Relaxed structures from a DFT study of MoOCl4 adsorbed on Mo(110) precovered with 10.7 NH per nm²

They can include metastable forms and reference structures, such as a clean host or a free molecule. Learned potentials proposed many of the starting structures, and made any amorphous part.

A slab (Cl4H12Mo65N12O), relaxed in rev-vdW-DF2 with the first 32 atoms held:
94
Lattice="10.9074 0 0 -3.6358 10.2836 0 0 0 27.5" pbc="T T F"
Mo 0 0 6
Mo 2.727 0 6
Mo 5.454 0 6
Mo 8.181 0 6
Mo -0.909 2.571 6
Mo 1.818 2.571 6
Mo 4.545 2.571 6
Mo 7.272 2.571 6
Mo -1.818 5.142 6
Mo 0.909 5.142 6
Mo 3.636 5.142 6
Mo 6.363 5.142 6
Mo -2.727 7.713 6
Mo 0 7.713 6
Mo 2.727 7.713 6
Mo 5.454 7.713 6
Mo 0.909 1.285 8.226
Mo 3.636 1.285 8.226
Mo 6.363 1.285 8.226
Mo 9.089 1.285 8.226
Mo 0 3.856 8.226
Mo 2.727 3.856 8.226
Mo 5.454 3.856 8.226
Mo 8.181 3.856 8.226
Mo -0.909 6.427 8.226
Mo 1.818 6.427 8.226
Mo 4.545 6.427 8.226
Mo 7.272 6.427 8.226
Mo -1.818 8.998 8.226
Mo 0.909 8.998 8.226
Mo 3.636 8.998 8.226
Mo 6.363 8.998 8.226
Mo 2.695 0.041 10.448
Mo 5.438 0.04 10.377
Mo 1.778 2.611 10.449
Mo 4.514 2.651 10.389
Mo 3.611 5.207 10.401
Mo 2.729 7.774 10.431
Mo -0.899 2.541 10.542
Mo 7.28 2.568 10.455
Mo -1.787 5.085 10.542
Mo 6.364 5.132 10.451
Mo 0.875 5.182 10.458
Mo -2.712 7.67 10.544
Mo 5.436 7.711 10.45
Mo -0.024 7.752 10.472
Mo -3.623 10.252 10.536
Mo 4.556 10.268 10.453
Mo 6.252 1.345 12.496
Mo 3.51 1.593 12.58
Mo 5.335 3.873 12.63
Mo 2.635 4.194 12.606
Mo 1.746 6.755 12.619
Mo 0.795 9.322 12.593
Mo 7.224 6.288 12.732
Mo 4.487 6.472 12.743
Mo 8.924 1.194 12.77
Mo 6.263 8.852 12.75
Mo 3.519 9.095 12.79
Mo 0.972 0.738 12.934
Mo 0.113 3.322 12.925
Mo 8.078 3.728 12.868
Mo -1.734 8.471 12.948
Mo -0.782 5.905 12.969
N 1.983 2.51 13.716
N 1.092 5.078 13.74
N 0.174 7.667 13.727
N -0.774 10.223 13.688
O 4.963 2.25 13.869
N 4.082 4.815 13.936
N -0.474 1.7 14.039
N 5.936 7.225 13.989
N 3.153 7.417 13.972
N 5.015 9.832 13.994
N -1.295 4.236 14.079
N -2.238 6.845 14.07
N -3.185 9.398 14.082
H 2.069 2.511 14.744
H -0.697 10.265 14.715
H 1.154 5.069 14.768
H 0.224 7.722 14.755
Cl 2.26 10.055 14.83
Mo 6.709 2.266 14.866
H 4.133 4.707 14.958
H 5.932 7.257 15.016
H 3.124 7.431 14.999
H 5.014 9.881 15.021
H 10.252 1.677 15.054
H -1.407 4.159 15.099
Cl 7.003 4.646 15.062
H 8.48 6.817 15.079
H 7.568 9.359 15.098
Cl 8.407 1.845 16.469
Cl 5.126 2.581 16.714

A slab (Cl4H12Mo65N12O), relaxed in rev-vdW-DF2 with the first 32 atoms held:
94
Lattice="10.9074 0 0 -3.6358 10.2836 0 0 0 27.5" pbc="T T F"
Mo 0 0 6
Mo 2.727 0 6
Mo 5.454 0 6
Mo 8.181 0 6
Mo -0.909 2.571 6
Mo 1.818 2.571 6
Mo 4.545 2.571 6
Mo 7.272 2.571 6
Mo -1.818 5.142 6
Mo 0.909 5.142 6
Mo 3.636 5.142 6
Mo 6.363 5.142 6
Mo -2.727 7.713 6
Mo 0 7.713 6
Mo 2.727 7.713 6
Mo 5.454 7.713 6
Mo 0.909 1.285 8.226
Mo 3.636 1.285 8.226
Mo 6.363 1.285 8.226
Mo 9.089 1.285 8.226
Mo 0 3.856 8.226
Mo 2.727 3.856 8.226
Mo 5.454 3.856 8.226
Mo 8.181 3.856 8.226
Mo -0.909 6.427 8.226
Mo 1.818 6.427 8.226
Mo 4.545 6.427 8.226
Mo 7.272 6.427 8.226
Mo -1.818 8.998 8.226
Mo 0.909 8.998 8.226
Mo 3.636 8.998 8.226
Mo 6.363 8.998 8.226
Mo 5.455 0.003 10.438
Mo 10.885 0.048 10.441
Mo 2.719 0.087 10.444
Mo 1.8 2.642 10.443
Mo 3.63 5.136 10.439
Mo 0.879 5.207 10.423
Mo -0.036 7.782 10.429
Mo 7.289 2.53 10.454
Mo 4.559 2.585 10.486
Mo 9.957 2.586 10.456
Mo 6.395 5.113 10.543
Mo 9.033 5.168 10.483
Mo 2.725 7.715 10.47
Mo 5.474 7.669 10.458
Mo 8.137 7.752 10.474
Mo 4.57 10.24 10.473
Mo -0.103 4.222 12.623
Mo -1.953 9.385 12.647
Mo 6.335 1.101 12.681
Mo 0.79 1.667 12.655
Mo 4.469 6.238 12.721
Mo 1.683 6.512 12.731
Mo -1.05 6.807 12.654
Mo 6.434 8.563 12.746
Mo 3.565 8.844 12.689
Mo 0.771 9.084 12.712
Mo 9.162 0.808 12.825
Mo 3.551 1.393 12.775
Mo 8.248 3.434 12.761
Mo 5.455 3.663 12.754
Mo 2.634 3.946 12.754
Mo 7.33 5.959 13.076
N -0.838 2.547 13.692
N -1.712 5.109 13.714
N -3.601 10.254 13.733
N -2.575 7.729 13.779
N 3.184 7.242 13.943
N 2.249 9.77 13.918
O 5.173 2.072 14.043
N 2.221 2.328 14
N 4.134 4.62 13.985
N 1.305 4.897 13.983
N 5.836 7.066 13.979
N 0.386 7.476 13.974
N -0.525 10.043 13.972
H -0.829 2.592 14.728
H -1.669 5.008 14.741
H -2.565 7.833 14.805
H -3.59 10.263 14.764
H 2.209 9.81 14.943
H 2.208 2.343 15.027
Mo 7.05 2.432 15.02
H 4.132 4.598 15.012
H 1.256 4.912 15.009
H 5.688 7.08 14.996
H 3.142 7.297 14.967
H 0.352 7.507 14.999
H -0.533 10.092 14.998
Cl 8.302 0.32 15.219
Cl 6.795 4.888 15.304
Cl 8.91 3.014 16.493
Cl 5.563 2.48 16.886

A slab (Cl4H12Mo65N12O, net moment 1.7 μB), relaxed in rev-vdW-DF2 with the first 32 atoms held:
94
Lattice="10.9074 0 0 -3.6358 10.2836 0 0 0 27.5" pbc="T T F"
Mo 0 0 6
Mo 2.727 0 6
Mo 5.454 0 6
Mo 8.181 0 6
Mo -0.909 2.571 6
Mo 1.818 2.571 6
Mo 4.545 2.571 6
Mo 7.272 2.571 6
Mo -1.818 5.142 6
Mo 0.909 5.142 6
Mo 3.636 5.142 6
Mo 6.363 5.142 6
Mo -2.727 7.713 6
Mo 0 7.713 6
Mo 2.727 7.713 6
Mo 5.454 7.713 6
Mo 0.909 1.285 8.226
Mo 3.636 1.285 8.226
Mo 6.363 1.285 8.226
Mo 9.089 1.285 8.226
Mo 0 3.856 8.226
Mo 2.727 3.856 8.226
Mo 5.454 3.856 8.226
Mo 8.181 3.856 8.226
Mo -0.909 6.427 8.226
Mo 1.818 6.427 8.226
Mo 4.545 6.427 8.226
Mo 7.272 6.427 8.226
Mo -1.818 8.998 8.226
Mo 0.909 8.998 8.226
Mo 3.636 8.998 8.226
Mo 6.363 8.998 8.226
Mo 8.14 0.068 10.444
Mo 3.602 5.16 10.449
Mo 6.347 5.228 10.438
Mo 0.005 7.673 10.438
Mo 5.429 7.79 10.433
Mo 0.002 0.015 10.472
Mo 5.399 0.022 10.481
Mo 1.827 2.532 10.461
Mo -0.908 2.581 10.477
Mo 4.512 2.584 10.461
Mo 7.247 2.65 10.452
Mo 0.923 5.084 10.457
Mo -1.802 5.151 10.496
Mo -2.716 7.73 10.485
Mo 2.674 7.723 10.463
Mo -0.889 10.248 10.464
Mo 5.33 4.3 12.648
Mo 0.886 1.055 12.706
Mo 8.978 1.387 12.74
Mo 6.207 1.711 12.685
Mo 2.794 3.516 12.699
Mo 1.855 6.109 12.68
Mo -0.899 6.215 12.731
Mo 4.409 6.887 12.662
Mo 0.937 8.652 12.707
Mo -1.823 8.782 12.701
Mo 6.24 9.085 12.739
Mo 3.477 9.436 12.692
Mo 3.641 0.94 12.813
Mo 0.045 3.671 12.838
Mo 8.092 3.954 12.774
Mo 7.171 6.518 12.762
N 4.569 2.647 13.705
N 3.644 5.215 13.663
N 2.677 7.748 13.727
N 5.405 0.03 13.754
N -3.129 9.741 13.945
N -0.432 1.99 13.964
N 7.661 2.33 14.002
N -1.292 4.644 14.024
N 6.762 4.907 14.008
N -2.167 7.212 13.981
N 5.854 7.477 14.005
N 4.935 10.05 13.995
O 1.542 3.679 14.394
H 4.576 2.67 14.736
H 3.629 5.202 14.696
H 5.409 0.005 14.785
H 2.675 7.688 14.758
H -0.459 1.969 14.992
H 7.649 2.338 15.029
H -1.343 4.719 15.048
H 6.701 4.909 15.034
H -2.234 7.234 15.005
H 5.827 7.505 15.032
H -3.153 9.805 14.969
H 4.942 10.095 15.021
Cl 2.682 1.058 15.362
Mo 1.884 3.346 16.164
Cl 1.129 5.501 16.733
Cl 4.044 3.807 16.871
Cl 0.236 2.256 17.352

A slab (Cl4H12Mo65N12O), relaxed in rev-vdW-DF2 with the first 32 atoms held:
94
Lattice="10.9074 0 0 -3.6358 10.2836 0 0 0 27.5" pbc="T T F"
Mo 0 0 6
Mo 2.727 0 6
Mo 5.454 0 6
Mo 8.181 0 6
Mo -0.909 2.571 6
Mo 1.818 2.571 6
Mo 4.545 2.571 6
Mo 7.272 2.571 6
Mo -1.818 5.142 6
Mo 0.909 5.142 6
Mo 3.636 5.142 6
Mo 6.363 5.142 6
Mo -2.727 7.713 6
Mo 0 7.713 6
Mo 2.727 7.713 6
Mo 5.454 7.713 6
Mo 0.909 1.285 8.226
Mo 3.636 1.285 8.226
Mo 6.363 1.285 8.226
Mo 9.089 1.285 8.226
Mo 0 3.856 8.226
Mo 2.727 3.856 8.226
Mo 5.454 3.856 8.226
Mo 8.181 3.856 8.226
Mo -0.909 6.427 8.226
Mo 1.818 6.427 8.226
Mo 4.545 6.427 8.226
Mo 7.272 6.427 8.226
Mo -1.818 8.998 8.226
Mo 0.909 8.998 8.226
Mo 3.636 8.998 8.226
Mo 6.363 8.998 8.226
Mo 2.657 0.021 10.434
Mo 4.505 2.613 10.435
Mo 5.441 7.727 10.445
Mo 1.757 10.274 10.396
Mo 4.489 10.272 10.419
Mo 7.206 10.281 10.433
Mo 1.769 2.596 10.46
Mo 7.213 2.586 10.47
Mo 9.944 2.589 10.457
Mo -1.783 5.107 10.512
Mo 0.946 5.125 10.528
Mo 6.409 5.147 10.491
Mo 3.666 5.154 10.48
Mo -2.726 7.708 10.47
Mo 0.013 7.721 10.47
Mo 2.743 7.724 10.453
Mo 6.086 1.272 12.518
Mo 0.552 1.263 12.627
Mo 3.337 1.27 12.633
Mo 8.725 1.261 12.645
Mo 4.644 6.561 12.749
Mo 7.372 6.567 12.72
Mo 0.747 9.018 12.673
Mo 6.238 9.051 12.724
Mo 3.107 4.034 12.807
Mo -0.839 6.517 12.76
Mo 1.912 6.543 12.765
Mo -1.942 9.076 12.75
Mo 3.482 9.079 12.786
Mo 0.464 3.921 12.934
Mo 8.622 3.903 12.905
Mo 5.829 3.954 12.866
N -0.832 2.428 13.744
N 1.953 2.436 13.702
O 4.842 2.315 13.756
N 4.465 4.937 14.005
N -0.887 4.966 14.044
N -2.15 7.436 13.992
N 3.311 7.436 14.01
N 6.049 7.431 13.991
N 0.578 7.457 13.976
N -3.278 9.985 13.973
N -0.529 9.985 13.951
N 4.956 9.977 13.95
N 1.8 4.984 14.08
H 1.985 2.438 14.733
Mo 6.661 2.392 14.808
H 10.013 2.359 14.776
Cl 7.272 4.741 14.881
Cl 2.344 10.219 14.857
H 4.435 4.936 15.035
H 3.288 7.448 15.036
H -2.228 7.468 15.016
H 0.516 7.526 14.998
H 6.039 7.474 15.017
H -3.345 10.017 14.997
H -0.524 10.016 14.977
H 4.953 10.068 14.974
H -0.944 4.997 15.069
H 1.834 5.056 15.104
Cl 8.47 1.996 16.35
Cl 5.154 2.768 16.647

A slab (Cl4H12Mo65N12O, net moment 1 μB), relaxed in rev-vdW-DF2 with the first 32 atoms held:
94
Lattice="10.9074 0 0 -3.6358 10.2836 0 0 0 27.5" pbc="T T F"
Mo 0 0 6
Mo 2.727 0 6
Mo 5.454 0 6
Mo 8.181 0 6
Mo -0.909 2.571 6
Mo 1.818 2.571 6
Mo 4.545 2.571 6
Mo 7.272 2.571 6
Mo -1.818 5.142 6
Mo 0.909 5.142 6
Mo 3.636 5.142 6
Mo 6.363 5.142 6
Mo -2.727 7.713 6
Mo 0 7.713 6
Mo 2.727 7.713 6
Mo 5.454 7.713 6
Mo 0.909 1.285 8.226
Mo 3.636 1.285 8.226
Mo 6.363 1.285 8.226
Mo 9.089 1.285 8.226
Mo 0 3.856 8.226
Mo 2.727 3.856 8.226
Mo 5.454 3.856 8.226
Mo 8.181 3.856 8.226
Mo -0.909 6.427 8.226
Mo 1.818 6.427 8.226
Mo 4.545 6.427 8.226
Mo 7.272 6.427 8.226
Mo -1.818 8.998 8.226
Mo 0.909 8.998 8.226
Mo 3.636 8.998 8.226
Mo 6.363 8.998 8.226
Mo 1.827 2.527 10.444
Mo 0.918 5.099 10.443
Mo 0.01 7.671 10.445
Mo -0.9 10.241 10.445
Mo 0.004 0.014 10.491
Mo 5.413 0.019 10.464
Mo 8.152 0.073 10.455
Mo -0.904 2.586 10.483
Mo 4.503 2.591 10.459
Mo 7.243 2.645 10.451
Mo -1.814 5.158 10.483
Mo 3.595 5.162 10.46
Mo 6.333 5.217 10.45
Mo -2.724 7.73 10.487
Mo 2.686 7.732 10.462
Mo 5.424 7.79 10.457
Mo 3.671 0.909 12.708
Mo 0.919 1.076 12.729
Mo 9 1.366 12.746
Mo 6.225 1.699 12.679
Mo 2.764 3.482 12.706
Mo 0.01 3.648 12.722
Mo 8.09 3.941 12.741
Mo 5.318 4.27 12.679
Mo 1.855 6.053 12.708
Mo -0.898 6.22 12.727
Mo 7.18 6.517 12.739
Mo 4.41 6.843 12.687
Mo 0.945 8.622 12.712
Mo -1.807 8.789 12.732
Mo 3.501 9.414 12.691
Mo 6.267 9.083 12.771
N 5.412 0.016 13.719
N 4.504 2.583 13.709
N 3.597 5.154 13.712
N 2.688 7.726 13.728
N -0.35 2.07 13.982
N 7.685 2.325 13.978
N -1.259 4.636 13.976
N 6.772 4.896 13.98
N -2.17 7.2 13.983
N 5.863 7.455 14.009
N -3.072 9.779 13.994
N 4.946 10.043 14.016
H 4.526 2.585 14.745
H 3.652 5.108 14.744
H 5.441 0.05 14.751
H 2.716 7.706 14.759
H -0.473 2.1 15.001
H 7.666 2.326 15.007
H -1.39 4.617 14.996
H 6.754 5.023 15.001
H -2.284 7.181 15.004
H 5.85 7.42 15.037
H -3.157 9.794 15.016
H 4.898 10.097 15.042
Cl 4.188 4.029 16.847
Cl 6.087 1.438 16.866
Cl 8.661 3.36 17.08
Cl 6.762 5.954 17.164
Mo 6.383 3.659 17.658
O 6.281 3.567 19.31

A slab (Cl4H12Mo65N12O, net moment 1.2 μB), relaxed in rev-vdW-DF2 with the first 32 atoms held:
94
Lattice="10.9074 0 0 -3.6358 10.2836 0 0 0 27.5" pbc="T T F"
Mo 0 0 6
Mo 2.727 0 6
Mo 5.454 0 6
Mo 8.181 0 6
Mo -0.909 2.571 6
Mo 1.818 2.571 6
Mo 4.545 2.571 6
Mo 7.272 2.571 6
Mo -1.818 5.142 6
Mo 0.909 5.142 6
Mo 3.636 5.142 6
Mo 6.363 5.142 6
Mo -2.727 7.713 6
Mo 0 7.713 6
Mo 2.727 7.713 6
Mo 5.454 7.713 6
Mo 0.909 1.285 8.226
Mo 3.636 1.285 8.226
Mo 6.363 1.285 8.226
Mo 9.089 1.285 8.226
Mo 0 3.856 8.226
Mo 2.727 3.856 8.226
Mo 5.454 3.856 8.226
Mo 8.181 3.856 8.226
Mo -0.909 6.427 8.226
Mo 1.818 6.427 8.226
Mo 4.545 6.427 8.226
Mo 7.272 6.427 8.226
Mo -1.818 8.998 8.226
Mo 0.909 8.998 8.226
Mo 3.636 8.998 8.226
Mo 6.363 8.998 8.226
Mo 2.707 0.082 10.441
Mo 1.789 2.642 10.449
Mo 3.627 5.141 10.445
Mo 0.881 5.214 10.435
Mo 9.059 5.152 10.445
Mo -0.033 7.788 10.428
Mo 5.453 0.014 10.454
Mo 10.871 0.041 10.453
Mo 7.291 2.52 10.467
Mo 4.55 2.579 10.48
Mo 9.961 2.591 10.461
Mo 6.376 5.099 10.482
Mo 2.728 7.72 10.473
Mo 5.476 7.668 10.48
Mo 8.127 7.74 10.491
Mo 4.566 10.239 10.477
Mo -1.018 6.809 12.638
Mo 6.332 1.137 12.738
Mo 0.761 1.694 12.677
Mo 8.206 3.464 12.744
Mo 2.619 3.967 12.735
Mo -0.144 4.253 12.657
Mo 4.513 6.261 12.746
Mo 1.702 6.527 12.745
Mo 3.57 8.848 12.686
Mo 0.775 9.101 12.716
Mo -1.959 9.427 12.656
Mo 9.154 0.826 12.808
Mo 3.523 1.406 12.77
Mo 5.464 3.682 12.753
Mo 7.353 6.022 12.782
Mo 6.408 8.538 12.813
N -0.907 2.577 13.704
N -1.798 5.149 13.731
N -2.585 7.737 13.694
N -3.611 10.266 13.751
N 4.117 4.634 13.944
N 2.275 9.778 13.92
O 5.067 2.103 14.047
N 2.206 2.35 13.996
N 1.296 4.908 13.988
N 3.216 7.258 13.962
N 0.392 7.494 13.981
N -0.522 10.056 13.983
N 5.942 6.891 14.055
H 9.981 2.603 14.737
H -2.629 7.717 14.723
H 0.038 0.014 14.783
H -1.77 5.102 14.762
H 2.216 9.821 14.949
H 2.217 2.37 15.023
H 4.133 4.622 14.975
H 1.281 4.922 15.015
H 3.171 7.331 14.985
H 0.357 7.543 15.005
H -0.498 10.109 15.009
H 5.866 6.819 15.079
Cl 8.35 0.605 15.213
Mo 6.667 2.492 15.339
Cl 8.507 3.54 16.392
Cl 5.462 4.167 16.527
Cl 5.549 0.888 16.705

A slab (H12Mo64N12), relaxed in rev-vdW-DF2 with the first 32 atoms held:
88
Lattice="10.9074 0 0 -3.6358 10.2836 0 0 0 27.5" pbc="T T F"
Mo 0 0 6
Mo 2.727 0 6
Mo 5.454 0 6
Mo 8.181 0 6
Mo -0.909 2.571 6
Mo 1.818 2.571 6
Mo 4.545 2.571 6
Mo 7.272 2.571 6
Mo -1.818 5.142 6
Mo 0.909 5.142 6
Mo 3.636 5.142 6
Mo 6.363 5.142 6
Mo -2.727 7.713 6
Mo 0 7.713 6
Mo 2.727 7.713 6
Mo 5.454 7.713 6
Mo 0.909 1.285 8.226
Mo 3.636 1.285 8.226
Mo 6.363 1.285 8.226
Mo 9.089 1.285 8.226
Mo 0 3.856 8.226
Mo 2.727 3.856 8.226
Mo 5.454 3.856 8.226
Mo 8.181 3.856 8.226
Mo -0.909 6.427 8.226
Mo 1.818 6.427 8.226
Mo 4.545 6.427 8.226
Mo 7.272 6.427 8.226
Mo -1.818 8.998 8.226
Mo 0.909 8.998 8.226
Mo 3.636 8.998 8.226
Mo 6.363 8.998 8.226
Mo 10.874 0.035 10.441
Mo 2.712 0.075 10.434
Mo 7.295 2.526 10.413
Mo 1.783 2.644 10.45
Mo 3.611 5.154 10.441
Mo -0.025 7.787 10.444
Mo 5.464 0.024 10.472
Mo 4.543 2.589 10.458
Mo 9.966 2.592 10.463
Mo 6.361 5.09 10.493
Mo 9.067 5.146 10.457
Mo 0.886 5.207 10.456
Mo 2.726 7.72 10.487
Mo 5.467 7.667 10.497
Mo 8.127 7.726 10.5
Mo 4.555 10.236 10.458
Mo 5.505 3.667 12.608
Mo 9.127 0.87 12.706
Mo 6.301 1.166 12.674
Mo 3.501 1.348 12.691
Mo 0.754 1.711 12.69
Mo 8.221 3.506 12.71
Mo -0.111 4.264 12.696
Mo -0.998 6.815 12.668
Mo 3.566 8.871 12.726
Mo -1.986 9.441 12.652
Mo 2.696 3.942 12.765
Mo 7.364 6.066 12.775
Mo 4.524 6.266 12.775
Mo 1.732 6.524 12.773
Mo 6.368 8.558 12.823
Mo 0.784 9.088 12.759
N 10.865 0.008 13.743
N 9.926 2.566 13.728
N -2.577 7.763 13.7
N -1.813 5.147 13.769
N 2.254 2.319 13.988
N 4.263 4.559 13.975
N 1.351 4.892 14.016
N 3.242 7.274 14.001
N 0.409 7.483 14.026
N 2.311 9.915 13.986
N -0.525 10.064 13.985
N 5.955 6.901 14.08
H -2.629 7.754 14.728
H -0.003 0.054 14.774
H 9.956 2.545 14.759
H -1.758 5.112 14.798
H 2.26 2.299 15.014
H 4.292 4.549 15.001
H 1.344 4.925 15.043
H 3.191 7.321 15.026
H 2.235 9.905 15.008
H -0.571 10.123 15.009
H 5.854 6.879 15.103
H 0.385 7.5 15.052
